Relaxed surfaces of Ta4Nb2C5 (C2/m)

Miller indices refer to the conventional cell with roughly a = 5.5 Å, b = 9.5 Å, c = 5.5 Å, beta = 109.6°. A slab's termination, or an adsorbate's site, needn't be the most stable one. Unless it was free, the lattice is the bulk crystal's, which may come from another functional.

A (10-1) slab (25 C, 10 Nb and 20 Ta atoms), relaxed in r2SCAN:
55
Lattice="6.3022 0 0 0 9.441 0 0 0 23.9961" pbc="T T F"
C 4.731 1.658 7.443
C 1.587 4.721 7.423
C 4.731 7.783 7.443
C 1.577 1.607 7.505
C 1.577 7.834 7.505
Nb 3.178 0 7.684
Nb 6.278 0 7.675
Ta 0.076 3.082 7.665
Ta 3.082 3.058 7.685
Ta 0.076 6.359 7.665
Ta 3.082 6.383 7.685
C 0 0 9.739
Nb 1.581 4.721 9.732
Ta 1.562 1.588 9.83
Ta 4.729 1.597 9.77
C 0.003 3.093 9.753
C 3.149 3.131 9.77
C 0.003 6.348 9.753
C 3.149 6.31 9.77
Ta 4.729 7.844 9.77
Ta 1.562 7.853 9.83
Nb 4.725 4.721 9.894
Nb 6.292 0 11.872
C 1.572 1.593 11.998
C 4.723 1.613 11.998
Ta 3.171 3.091 11.983
Ta 6.276 3.091 12.013
C 4.723 4.721 11.998
Ta 3.171 6.35 11.983
Ta 6.276 6.35 12.013
C 1.572 7.848 11.998
C 4.723 7.828 11.998
Nb 3.155 0 12.124
Nb 4.721 4.721 14.103
Ta 1.582 1.588 14.166
Ta 4.717 1.597 14.226
C 3.142 3.093 14.244
C 6.297 3.131 14.226
C 3.142 6.348 14.244
C 6.297 6.31 14.226
Ta 4.717 7.844 14.226
Ta 1.582 7.853 14.166
C 3.144 0 14.257
Nb 1.563 4.721 14.264
Nb 3.168 0 16.321
Nb 6.268 0 16.312
Ta 0.062 3.058 16.311
Ta 3.069 3.082 16.331
Ta 0.062 6.383 16.311
Ta 3.069 6.359 16.331
C 1.567 1.607 16.491
C 1.567 7.834 16.491
C 4.716 1.658 16.553
C 1.557 4.721 16.573
C 4.716 7.783 16.553

A (131) slab (25 C, 10 Nb and 20 Ta atoms), relaxed in r2SCAN:
55
Lattice="7.0392 0 0 2.8084 8.4527 0 0 0 23.9556" pbc="T T F"
C 5.629 2.859 7.399
C 7.008 7.028 7.394
C 2.819 8.428 7.414
C 2.813 1.423 7.461
C 8.454 4.264 7.508
Ta 6.42 4.89 7.644
Ta 4.945 0.728 7.665
Ta 7.687 2.1 7.65
Nb 3.491 3.404 7.657
Ta 9.02 6.449 7.654
Nb 4.986 7.873 7.653
C 0.726 2.113 9.73
Ta 1.428 4.236 9.723
C 6.338 4.925 9.733
C 2.11 6.343 9.738
C 4.887 7.768 9.745
Ta 2.798 1.439 9.802
Nb 5.619 2.841 9.787
C 3.507 3.527 9.764
Ta 4.207 5.624 9.82
Nb 7.021 7.026 9.776
Ta 2.822 8.45 9.755
C 4.241 5.63 11.948
Ta 4.962 7.765 11.867
C 0 0 11.978
C 2.81 1.419 11.977
Nb 7.71 2.026 11.983
C 5.606 2.822 12.008
Ta 3.564 3.485 11.966
Ta 6.283 4.968 11.989
Nb 2.138 6.427 11.973
C 7.038 7.034 11.979
Ta 4.886 0.688 12.088
Ta 5.641 2.829 14.136
Ta 7.025 0.003 14.201
C 4.961 0.685 14.21
Nb 2.827 1.427 14.18
C 7.737 2.109 14.218
C 3.51 3.527 14.222
Ta 8.42 4.217 14.233
C 6.341 4.926 14.192
Nb 4.229 5.612 14.169
C 9.122 6.34 14.226
Ta 7.049 7.013 14.153
Nb 4.862 0.579 16.303
Ta 0.828 2.004 16.301
Ta 3.427 3.563 16.312
Nb 6.356 5.049 16.299
Ta 2.16 6.353 16.306
Ta 4.903 7.725 16.291
C 1.394 4.189 16.448
C 7.028 0.025 16.542
C 7.035 7.03 16.494
C 2.839 1.425 16.561
C 4.219 5.593 16.557
